Relaxed surfaces of MoMg3N4 (P-1)

Miller indices refer to the conventional cell with roughly a = 5.3 Å, b = 8.7 Å, c = 4.4 Å, alpha = 90.0°, beta = 65.6°, gamma = 114.0°. A slab's termination, or an adsorbate's site, needn't be the most stable one. Unless it was free, the lattice is the bulk crystal's, which may come from another functional.

A (100) slab (18 Mg, 6 Mo and 24 N atoms), relaxed in r2SCAN:
48
Lattice="4.4893 0 0 -0.0623 8.5969 0 0 0 25.4933" pbc="T T F"
N 4.406 0.862 7.241
N 4.36 5.667 7.215
Mg 4.39 3.253 7.291
Mg 2.259 1.097 7.396
Mg 2.223 5.431 7.361
N 2.01 7.561 7.442
N 2.219 3.241 7.496
Mo 0.204 7.555 7.578
Mo 1.922 3.34 9.413
Mg 4.47 1.122 9.482
N 0.095 3.29 9.468
N -0.044 7.56 9.465
N 2.244 1.272 9.624
N 2.225 5.255 9.557
Mg 4.389 5.437 9.56
Mg 2.233 7.592 9.583
N 2.218 3.186 11.561
Mg 2.167 5.426 11.643
N 2.179 7.785 11.643
Mo 2.542 1.107 11.745
N 4.364 1.163 11.683
Mg -0.006 3.332 11.728
Mg 0.012 7.586 11.664
N -0.023 5.445 11.828
N 2.253 1.219 13.665
Mo 4.177 5.556 13.748
Mg 2.236 3.331 13.765
N 2.355 5.501 13.81
Mg 2.155 7.675 13.829
Mg 0.062 1.238 13.85
N 0.011 3.478 13.932
N -0.011 7.475 13.85
Mg 2.33 1.227 15.933
N 0.004 1.409 15.937
N -0.014 5.392 15.869
Mg 4.423 7.669 15.91
N 2.135 3.374 16.026
Mg 2.249 5.542 16.012
N 2.211 7.701 16.028
Mo 0.308 3.324 16.081
Mo 1.963 7.706 17.915
N 0.011 3.423 17.997
Mg 0.007 1.232 18.132
Mg -0.029 5.567 18.098
N 0.158 7.7 18.051
Mg 2.329 3.411 18.202
N 2.359 0.997 18.278
N 2.313 5.801 18.253

A (102) slab (30 Mg, 10 Mo and 40 N atoms), relaxed in r2SCAN:
80
Lattice="8.5971 0 0 -4.1547 8.5591 0 0 0 24.1422" pbc="T T F"
Mg 5.394 1.032 7.65
N 3.283 1.21 7.637
N 5.274 3.248 7.594
N 1.312 3.332 7.595
N 3.191 5.224 7.634
N -0.723 5.274 7.632
N 1.255 7.296 7.606
Mg -0.929 7.482 7.643
Mg 1.18 1.037 7.662
N 7.558 1.053 7.718
Mg -0.932 3.21 7.666
Mg 5.488 5.348 7.658
Mg 3.445 7.382 7.661
N -3.039 7.453 7.782
Mo 3.407 3.107 7.933
Mo 1.166 5.406 7.896
Mo 7.554 1.005 9.574
N 3.333 3.192 9.798
N 1.002 0.987 9.861
N 5.57 1.047 9.886
Mg 3.31 1.054 9.906
N -0.978 3.043 9.871
Mg 1.14 3.077 9.901
Mg 5.52 3.2 9.895
Mg -0.986 5.189 9.857
N 1.205 5.352 9.883
Mg 3.433 5.391 9.912
N 5.532 5.429 9.855
Mo -2.837 7.366 9.883
N -0.973 7.503 9.85
Mg 1.254 7.56 9.861
N 3.419 7.61 9.861
Mo 1.135 5.421 11.831
N -3.042 7.475 11.825
Mg 5.479 1.032 12.034
Mg -0.948 3.142 12.036
Mg 1.089 1.031 12.069
N 3.289 1.221 12.067
N 1.316 3.3 12.073
N 5.277 3.255 12.079
N 3.224 5.224 12.069
N -0.737 5.269 12.064
Mg 5.488 5.383 12.107
N 1.251 7.303 12.075
Mg -0.939 7.492 12.108
Mg 3.451 7.493 12.073
N 7.582 1.05 12.317
Mo 3.405 3.103 12.311
Mg 1.107 3.133 14.23
Mg -0.98 5.324 14.247
Mg 3.4 5.447 14.241
Mg 1.23 7.47 14.236
N 1.121 0.914 14.281
Mg 3.286 0.964 14.281
N 5.513 1.021 14.292
Mo 7.377 1.159 14.259
N -0.992 3.095 14.288
N 3.335 3.172 14.259
Mg 5.526 3.335 14.285
N 1.207 5.332 14.344
N 5.518 5.481 14.272
N -1.03 7.477 14.256
N 3.538 7.537 14.281
Mo -3.014 7.519 14.568
Mo 3.374 3.119 16.246
Mo 1.133 5.417 16.209
N 7.579 1.072 16.36
N -3.018 7.471 16.424
Mg 5.469 1.042 16.499
Mg 1.095 1.142 16.481
N 3.285 1.228 16.536
Mg -0.948 3.176 16.484
N 1.349 3.3 16.508
N 5.263 3.25 16.51
N 3.228 5.192 16.548
N -0.734 5.276 16.548
Mg 5.472 5.314 16.476
N 1.257 7.314 16.505
Mg -0.854 7.492 16.492
Mg 3.36 7.487 16.48
